Relaxed structures from a DFT study of these cases:
- a 2-atom Ir cluster on bare β-Si3N4(0001)
- a single Ir adatom on bare β-Si3N4(0001)
- a 3-atom Ir cluster on bare β-Si3N4(0001)
- a 4-atom Ir cluster on bare β-Si3N4(0001)
- a 5-atom Ir cluster on bare β-Si3N4(0001)
- a 6-atom Ir cluster on bare β-Si3N4(0001)

They can include metastable forms and reference structures, such as a clean host or a free molecule. Learned potentials proposed many of the starting structures, and made any amorphous part.

A slab (H18Ir6N60Si45), relaxed in r2SCAN+rVV10 with the first 60 atoms held:
129
Lattice="13.1581 0 0 -6.5791 11.3953 0 0 0 25.8" pbc="T T F"
H 10.907 0.976 2
H 6.859 1.36 2
H 1.971 1.461 2
H 4.328 4.775 2
H 0.28 5.159 2
H 8.55 5.26 2
H -2.251 8.573 2
H 6.859 8.957 2
H 1.971 9.058 2
H 4.547 1.866 2.36
H -0.658 2.726 2.36
H 9.269 3.005 2.36
H -2.032 5.664 2.36
H 5.922 6.525 2.36
H 2.69 6.803 2.36
H 4.547 9.463 2.36
H -0.657 10.323 2.36
H -3.889 10.601 2.36
N 8.772 0 3.197
Si 10.487 0.212 3.197
Si 7.731 1.379 3.197
Si 1.52 2.207 3.197
N -0.204 2.392 3.197
N 4.609 2.426 3.197
N 8.752 2.779 3.197
N 2.193 3.798 3.197
Si 3.908 4.011 3.197
Si 1.152 5.177 3.197
Si 8.099 6.006 3.197
N -1.97 6.225 3.197
N 6.376 6.19 3.197
N 2.173 6.577 3.197
N -4.386 7.597 3.197
Si -2.672 7.809 3.197
Si 7.731 8.975 3.197
Si 1.52 9.804 3.197
N -0.204 9.989 3.197
N 4.609 10.023 3.197
N -4.406 10.375 3.197
N 4.386 0 4.649
N 10.985 1.02 4.649
N 1.97 1.372 4.649
N 6.782 1.406 4.649
Si 5.059 1.591 4.649
Si -1.152 2.42 4.649
Si 9.251 3.586 4.649
N -2.193 3.798 4.649
N 4.406 4.818 4.649
N 0.203 5.205 4.649
N 8.549 5.171 4.649
Si -1.52 5.39 4.649
Si 5.427 6.218 4.649
Si 2.672 7.384 4.649
N 4.386 7.597 4.649
N -2.173 8.617 4.649
N 1.97 8.969 4.649
N 6.782 9.003 4.649
Si 5.059 9.188 4.649
Si -1.152 10.017 4.649
Si -3.908 11.183 4.649
Si 10.47 0.211 6.095
Si 7.719 1.374 6.118
Si 1.529 2.238 6.08
N -0.189 2.386 6.069
N 4.666 2.4 6.131
N 8.751 2.757 6.057
N 2.249 3.806 6.1
Si 3.964 3.982 6.087
Si 1.207 5.198 6.07
Si 8.054 5.993 6.111
N -1.95 6.242 6.101
N 6.335 6.201 6.114
N 2.173 6.617 6.104
Si -2.681 7.802 6.1
Si 7.732 9 6.111
Si 1.487 9.785 6.087
N -0.251 9.924 6.134
N 4.599 10.021 6.08
N -4.417 10.402 6.142
N 2.168 11.383 6.129
N 8.749 7.591 6.165
Si 9.32 3.613 7.426
N -2.172 3.828 7.378
N 10.953 1.065 7.508
N 1.956 1.447 7.538
Si -1.185 2.441 7.475
N 0.266 5.121 7.465
N 8.5 5.104 7.531
Si -1.406 5.362 7.52
N 2.057 9.026 7.546
Si 4.905 9.167 7.55
N 6.84 1.417 7.627
N 4.429 4.82 7.574
Si 5.384 6.262 7.598
N 4.302 7.582 7.646
N 6.714 8.907 7.557
Si -3.895 11.269 7.589
N -2.185 11.37 7.633
Si 5.103 1.578 7.67
Si 2.562 7.338 7.69
N -2.271 8.538 7.656
Si -1.164 9.954 7.686
Si 3.82 3.797 8.795
Si 1.407 9.989 8.786
N 9.003 2.688 8.867
N 6.479 6.474 8.925
Si -2.742 7.398 8.863
N 4.739 10.138 8.94
N -0.226 2.626 8.973
N 2.02 6.572 9.047
Si 7.269 8.019 9.019
N -0.184 10 9.04
Si 10.634 0.331 9.1
Si 7.804 1.413 9.094
Si 1.543 2.225 9.063
N 4.583 2.395 9.051
Si 1.075 5.213 9.062
Si 7.976 5.565 9.144
N -1.804 6.048 9.075
N -4.493 10.613 9.121
N 2.202 3.822 9.231
N 2.27 11.381 9.229
N 8.802 7.248 9.35
Ir 6.751 10.239 9.301
Ir -0.986 4.255 9.954
Ir 7.954 3.509 10.309
Ir -0.653 1.264 10.356
Ir 10.274 2.484 10.361
Ir 1.853 0.512 10.482

A slab (H18Ir6N60Si45, net moment 3.9 μB), relaxed in PBEsol with the first 60 atoms held:
129
Lattice="13.1581 0 0 -6.5791 11.3953 0 0 0 25.8" pbc="T T F"
H 10.907 0.976 2
H 6.859 1.36 2
H 1.971 1.461 2
H 4.328 4.775 2
H 0.28 5.159 2
H 8.55 5.26 2
H -2.251 8.573 2
H 6.859 8.957 2
H 1.971 9.058 2
H 4.547 1.866 2.36
H -0.658 2.726 2.36
H 9.269 3.005 2.36
H -2.032 5.664 2.36
H 5.922 6.525 2.36
H 2.69 6.803 2.36
H 4.547 9.463 2.36
H -0.657 10.323 2.36
H -3.889 10.601 2.36
N 8.772 0 3.197
Si 10.487 0.212 3.197
Si 7.731 1.379 3.197
Si 1.52 2.207 3.197
N -0.204 2.392 3.197
N 4.609 2.426 3.197
N 8.752 2.779 3.197
N 2.193 3.798 3.197
Si 3.908 4.011 3.197
Si 1.152 5.177 3.197
Si 8.099 6.006 3.197
N -1.97 6.225 3.197
N 6.376 6.19 3.197
N 2.173 6.577 3.197
N -4.386 7.597 3.197
Si -2.672 7.809 3.197
Si 7.731 8.975 3.197
Si 1.52 9.804 3.197
N -0.204 9.989 3.197
N 4.609 10.023 3.197
N -4.406 10.375 3.197
N 4.386 0 4.649
N 10.985 1.02 4.649
N 1.97 1.372 4.649
N 6.782 1.406 4.649
Si 5.059 1.591 4.649
Si -1.152 2.42 4.649
Si 9.251 3.586 4.649
N -2.193 3.798 4.649
N 4.406 4.818 4.649
N 0.203 5.205 4.649
N 8.549 5.171 4.649
Si -1.52 5.39 4.649
Si 5.427 6.218 4.649
Si 2.672 7.384 4.649
N 4.386 7.597 4.649
N -2.173 8.617 4.649
N 1.97 8.969 4.649
N 6.782 9.003 4.649
Si 5.059 9.188 4.649
Si -1.152 10.017 4.649
Si -3.908 11.183 4.649
Si 1.211 5.177 6.045
N 8.783 0.006 6.143
Si 10.51 0.196 6.114
Si 7.731 1.381 6.087
Si 1.503 2.201 6.114
N -0.229 2.408 6.122
N 4.671 2.399 6.138
N 8.7 2.823 6.113
N 2.218 3.774 6.096
Si 3.934 3.974 6.08
Si 8.06 6 6.081
N 6.336 6.12 6.127
N -1.946 6.249 6.106
N 2.211 6.578 6.094
N 8.735 7.587 6.101
Si -2.712 7.803 6.082
Si 7.737 9.005 6.102
Si 1.516 9.796 6.112
N -0.226 9.947 6.133
N 4.629 10.008 6.116
N -4.41 10.417 6.134
Si -1.246 2.483 7.544
N 10.894 3.865 7.512
N 0.274 5.195 7.453
Si -1.439 5.401 7.549
N -2.375 8.658 7.534
N 6.8 8.947 7.539
N 2.084 8.985 7.522
N 10.994 1.013 7.574
N 6.816 1.244 7.582
N 1.931 1.424 7.593
Si 9.188 3.605 7.627
N 4.282 4.832 7.562
N 8.593 5.252 7.583
Si 2.707 7.364 7.577
N 4.407 7.564 7.618
Si 5.081 9.14 7.573
Si -1.199 9.952 7.607
Si 5.088 1.575 7.681
Si 5.417 6.16 7.657
Si -3.936 11.216 7.653
N -2.193 11.37 7.695
Si 8.043 1.311 8.774
Si 3.78 3.741 8.781
Si 7.897 6.229 8.795
N 8.836 2.71 9.018
Si 1.081 5.152 9.019
N 2.186 6.531 9.042
Si -2.722 7.865 9.049
N -0.176 9.538 8.989
N 4.658 10.008 9.039
Si 1.403 2.123 9.139
N 4.637 2.404 9.067
N -0.366 2.783 9.101
N 6.314 6.154 9.085
N -1.763 6.307 9.089
Si 7.612 9.051 9.091
Si 1.602 9.604 9.088
N -4.554 10.471 9.098
Si 10.639 0.267 9.15
N 2.148 3.759 9.267
N 8.728 7.634 9.313
N 2.253 11.284 9.303
Ir -0.574 7.792 9.829
Ir -0.931 4.637 9.922
Ir 0.753 0.154 10.297
Ir 1.857 7.815 10.435
Ir 5.878 9.562 10.441
Ir 12.011 1.632 10.475

A slab (H18Ir6N60Si45, net moment 3.9 μB), relaxed in rev-vdW-DF2 with the first 60 atoms held:
129
Lattice="13.1581 0 0 -6.5791 11.3953 0 0 0 25.8" pbc="T T F"
H 10.907 0.976 2
H 6.859 1.36 2
H 1.971 1.461 2
H 4.328 4.775 2
H 0.28 5.159 2
H 8.55 5.26 2
H -2.251 8.573 2
H 6.859 8.957 2
H 1.971 9.058 2
H 4.547 1.866 2.36
H -0.658 2.726 2.36
H 9.269 3.005 2.36
H -2.032 5.664 2.36
H 5.922 6.525 2.36
H 2.69 6.803 2.36
H 4.547 9.463 2.36
H -0.657 10.323 2.36
H -3.889 10.601 2.36
N 8.772 0 3.197
Si 10.487 0.212 3.197
Si 7.731 1.379 3.197
Si 1.52 2.207 3.197
N -0.204 2.392 3.197
N 4.609 2.426 3.197
N 8.752 2.779 3.197
N 2.193 3.798 3.197
Si 3.908 4.011 3.197
Si 1.152 5.177 3.197
Si 8.099 6.006 3.197
N -1.97 6.225 3.197
N 6.376 6.19 3.197
N 2.173 6.577 3.197
N -4.386 7.597 3.197
Si -2.672 7.809 3.197
Si 7.731 8.975 3.197
Si 1.52 9.804 3.197
N -0.204 9.989 3.197
N 4.609 10.023 3.197
N -4.406 10.375 3.197
N 4.386 0 4.649
N 10.985 1.02 4.649
N 1.97 1.372 4.649
N 6.782 1.406 4.649
Si 5.059 1.591 4.649
Si -1.152 2.42 4.649
Si 9.251 3.586 4.649
N -2.193 3.798 4.649
N 4.406 4.818 4.649
N 0.203 5.205 4.649
N 8.549 5.171 4.649
Si -1.52 5.39 4.649
Si 5.427 6.218 4.649
Si 2.672 7.384 4.649
N 4.386 7.597 4.649
N -2.173 8.617 4.649
N 1.97 8.969 4.649
N 6.782 9.003 4.649
Si 5.059 9.188 4.649
Si -1.152 10.017 4.649
Si -3.908 11.183 4.649
N 8.784 0.005 6.144
Si 10.512 0.197 6.121
Si 7.733 1.382 6.092
Si 1.502 2.197 6.121
N -0.23 2.407 6.128
N 4.671 2.398 6.144
N 8.705 2.824 6.12
N 2.215 3.773 6.102
Si 3.933 3.974 6.086
Si 1.205 5.178 6.056
Si 8.06 6.002 6.086
N 6.335 6.123 6.132
N -1.943 6.249 6.11
N 2.206 6.582 6.101
N 8.737 7.589 6.104
Si -2.709 7.806 6.089
Si 7.735 9.006 6.108
Si 1.515 9.794 6.119
N -0.228 9.946 6.139
N 4.632 10.008 6.122
N -4.41 10.417 6.138
N 10.9 3.866 7.526
N 0.273 5.188 7.473
N 2.078 8.99 7.538
N 10.994 1.014 7.588
N 6.823 1.251 7.593
N 1.925 1.42 7.607
Si -1.241 2.482 7.558
Si 9.19 3.611 7.638
N 4.284 4.826 7.572
N 8.59 5.255 7.591
Si -1.44 5.406 7.557
Si 2.702 7.368 7.588
N 4.405 7.564 7.627
N -2.369 8.651 7.55
N 6.803 8.948 7.551
Si 5.082 9.143 7.584
Si -1.197 9.951 7.62
Si 5.094 1.576 7.691
Si 5.413 6.157 7.666
Si -3.935 11.214 7.662
N -2.191 11.372 7.701
Si 8.025 1.332 8.812
Si 3.798 3.751 8.817
Si 7.897 6.202 8.831
N 8.828 2.73 9.039
Si 1.085 5.152 9.041
N -0.176 9.558 9.011
N 4.645 2.402 9.084
N -0.364 2.761 9.125
N 6.307 6.145 9.1
N -1.766 6.3 9.098
N 2.183 6.537 9.058
Si -2.723 7.861 9.072
Si 7.613 9.044 9.108
Si 1.6 9.616 9.109
N 4.662 10.006 9.055
N -4.538 10.455 9.112
Si 10.639 0.261 9.165
Si 1.41 2.116 9.162
N 2.156 3.758 9.283
N 8.724 7.62 9.327
N 2.25 11.299 9.317
Ir -0.577 7.799 9.874
Ir -0.922 4.638 9.984
Ir 0.786 0.149 10.346
Ir 12.002 1.614 10.522
Ir 1.885 7.833 10.474
Ir 5.878 9.535 10.478

A slab (H18Ir6N60Si45), relaxed in PBEsol with the first 60 atoms held:
129
Lattice="13.1581 0 0 -6.5791 11.3953 0 0 0 25.8" pbc="T T F"
H 10.907 0.976 2
H 6.859 1.36 2
H 1.971 1.461 2
H 4.328 4.775 2
H 0.28 5.159 2
H 8.55 5.26 2
H -2.251 8.573 2
H 6.859 8.957 2
H 1.971 9.058 2
H 4.547 1.866 2.36
H -0.658 2.726 2.36
H 9.269 3.005 2.36
H -2.032 5.664 2.36
H 5.922 6.525 2.36
H 2.69 6.803 2.36
H 4.547 9.463 2.36
H -0.657 10.323 2.36
H -3.889 10.601 2.36
N 8.772 0 3.197
Si 10.487 0.212 3.197
Si 7.731 1.379 3.197
Si 1.52 2.207 3.197
N -0.204 2.392 3.197
N 4.609 2.426 3.197
N 8.752 2.779 3.197
N 2.193 3.798 3.197
Si 3.908 4.011 3.197
Si 1.152 5.177 3.197
Si 8.099 6.006 3.197
N -1.97 6.225 3.197
N 6.376 6.19 3.197
N 2.173 6.577 3.197
N -4.386 7.597 3.197
Si -2.672 7.809 3.197
Si 7.731 8.975 3.197
Si 1.52 9.804 3.197
N -0.204 9.989 3.197
N 4.609 10.023 3.197
N -4.406 10.375 3.197
N 4.386 0 4.649
N 10.985 1.02 4.649
N 1.97 1.372 4.649
N 6.782 1.406 4.649
Si 5.059 1.591 4.649
Si -1.152 2.42 4.649
Si 9.251 3.586 4.649
N -2.193 3.798 4.649
N 4.406 4.818 4.649
N 0.203 5.205 4.649
N 8.549 5.171 4.649
Si -1.52 5.39 4.649
Si 5.427 6.218 4.649
Si 2.672 7.384 4.649
N 4.386 7.597 4.649
N -2.173 8.617 4.649
N 1.97 8.969 4.649
N 6.782 9.003 4.649
Si 5.059 9.188 4.649
Si -1.152 10.017 4.649
Si -3.908 11.183 4.649
Si 10.51 0.189 6.107
Si 7.748 1.385 6.069
Si 1.502 2.202 6.111
N -0.22 2.402 6.104
N 4.646 2.426 6.114
N 8.743 2.797 6.103
Si 3.915 4.002 6.09
Si 1.144 5.199 6.092
Si 8.052 5.992 6.118
N -1.925 6.234 6.117
N 6.335 6.156 6.128
N 2.148 6.609 6.115
Si -2.663 7.801 6.073
Si 7.738 8.983 6.112
Si 1.518 9.789 6.087
N -0.208 9.954 6.107
N 4.611 9.994 6.115
N -4.387 10.38 6.105
N 2.183 3.806 6.153
N -4.375 7.585 6.161
N 2.195 11.39 6.155
N 10.959 1.036 7.539
N 6.817 1.371 7.54
N -2.199 8.657 7.538
N 6.795 8.976 7.546
N 4.419 0.017 7.562
N 1.957 1.383 7.557
Si 5.072 1.608 7.636
Si -1.169 2.435 7.571
Si 9.223 3.634 7.564
N 10.939 3.815 7.577
N 4.315 4.808 7.575
N 0.175 5.132 7.578
N 8.547 5.205 7.568
Si -1.554 5.398 7.614
N 4.396 7.543 7.638
N 2.079 8.995 7.554
Si 5.068 9.118 7.583
Si -1.117 10.046 7.625
Si -3.871 11.204 7.573
Si 5.459 6.157 7.705
Si 2.683 7.335 7.653
Si -2.96 7.763 8.746
Si 7.894 1.277 8.833
Si 3.842 3.746 8.826
Si 1.392 5.143 8.79
Si 1.442 9.956 8.79
N -0.247 2.434 9.027
N 8.726 2.716 8.998
N -2.184 6.282 9.02
N 2.165 6.537 9.045
N 4.718 10.043 9.009
N -0.151 10.116 9.018
N -4.257 10.347 9.021
Si 10.683 0.271 9.087
Si 1.44 2.027 9.121
N 4.64 2.36 9.079
N 6.352 6.042 9.103
Si 7.991 5.956 9.099
Si 7.587 9.179 9.098
N 2.174 3.697 9.298
N 8.612 7.683 9.322
N 2.31 11.36 9.301
Ir 6.095 10.534 10.326
Ir 9.979 3.134 10.39
Ir 1.773 0.236 10.475
Ir 9.833 5.465 10.452
Ir 11.828 1.712 10.562
Ir 0.108 0.642 12.191

A slab (H18Ir6N60Si45, net moment 2 μB), relaxed in rev-vdW-DF2 with the first 60 atoms held:
129
Lattice="13.1581 0 0 -6.5791 11.3953 0 0 0 25.8" pbc="T T F"
H 10.907 0.976 2
H 6.859 1.36 2
H 1.971 1.461 2
H 4.328 4.775 2
H 0.28 5.159 2
H 8.55 5.26 2
H -2.251 8.573 2
H 6.859 8.957 2
H 1.971 9.058 2
H 4.547 1.866 2.36
H -0.658 2.726 2.36
H 9.269 3.005 2.36
H -2.032 5.664 2.36
H 5.922 6.525 2.36
H 2.69 6.803 2.36
H 4.547 9.463 2.36
H -0.657 10.323 2.36
H -3.889 10.601 2.36
N 8.772 0 3.197
Si 10.487 0.212 3.197
Si 7.731 1.379 3.197
Si 1.52 2.207 3.197
N -0.204 2.392 3.197
N 4.609 2.426 3.197
N 8.752 2.779 3.197
N 2.193 3.798 3.197
Si 3.908 4.011 3.197
Si 1.152 5.177 3.197
Si 8.099 6.006 3.197
N -1.97 6.225 3.197
N 6.376 6.19 3.197
N 2.173 6.577 3.197
N -4.386 7.597 3.197
Si -2.672 7.809 3.197
Si 7.731 8.975 3.197
Si 1.52 9.804 3.197
N -0.204 9.989 3.197
N 4.609 10.023 3.197
N -4.406 10.375 3.197
N 4.386 0 4.649
N 10.985 1.02 4.649
N 1.97 1.372 4.649
N 6.782 1.406 4.649
Si 5.059 1.591 4.649
Si -1.152 2.42 4.649
Si 9.251 3.586 4.649
N -2.193 3.798 4.649
N 4.406 4.818 4.649
N 0.203 5.205 4.649
N 8.549 5.171 4.649
Si -1.52 5.39 4.649
Si 5.427 6.218 4.649
Si 2.672 7.384 4.649
N 4.386 7.597 4.649
N -2.173 8.617 4.649
N 1.97 8.969 4.649
N 6.782 9.003 4.649
Si 5.059 9.188 4.649
Si -1.152 10.017 4.649
Si -3.908 11.183 4.649
Si 10.512 0.189 6.113
Si 7.748 1.386 6.075
Si 1.502 2.202 6.116
N -0.222 2.401 6.109
N 4.65 2.425 6.121
N 8.744 2.799 6.109
Si 3.918 4.002 6.098
Si 1.146 5.201 6.098
Si 8.051 5.993 6.123
N -1.925 6.231 6.125
N 6.333 6.155 6.134
N 2.15 6.612 6.123
Si -2.665 7.799 6.077
Si 7.736 8.986 6.117
Si 1.517 9.789 6.093
N -0.209 9.955 6.114
N 4.614 9.993 6.122
N -4.387 10.383 6.11
N 2.184 3.806 6.152
N -4.378 7.586 6.157
N 2.196 11.39 6.152
N -2.203 8.652 7.546
N 4.42 0.017 7.571
N 10.956 1.03 7.553
N 1.957 1.388 7.569
N 6.823 1.373 7.556
Si 5.077 1.607 7.647
Si -1.172 2.432 7.579
Si 9.224 3.639 7.57
N 10.939 3.816 7.592
N 4.317 4.804 7.589
N 0.183 5.135 7.592
N 8.547 5.209 7.58
Si -1.546 5.398 7.627
N 4.396 7.546 7.647
N 2.072 9.002 7.568
N 6.8 8.982 7.559
Si 5.073 9.122 7.596
Si -1.121 10.039 7.635
Si -3.873 11.207 7.582
Si 5.456 6.156 7.716
Si 2.68 7.346 7.666
Si 1.38 5.156 8.831
Si -2.927 7.772 8.789
Si 1.433 9.941 8.828
Si 7.887 1.294 8.865
Si 3.853 3.756 8.862
N -0.251 2.43 9.036
N 8.742 2.722 9.013
N -2.166 6.279 9.043
N 4.716 10.036 9.033
N -0.165 10.096 9.039
N -4.262 10.36 9.035
Si 10.679 0.261 9.104
Si 1.437 2.03 9.137
N 4.643 2.359 9.096
N 6.354 6.049 9.118
Si 7.995 5.958 9.119
N 2.168 6.547 9.065
Si 7.599 9.176 9.115
N 2.175 3.704 9.316
N 8.628 7.684 9.325
N 2.298 11.362 9.315
Ir 6.101 10.5 10.381
Ir 1.78 0.25 10.524
Ir 9.969 3.108 10.462
Ir 9.842 5.454 10.494
Ir 11.84 1.681 10.598
Ir 0.1 0.608 12.281
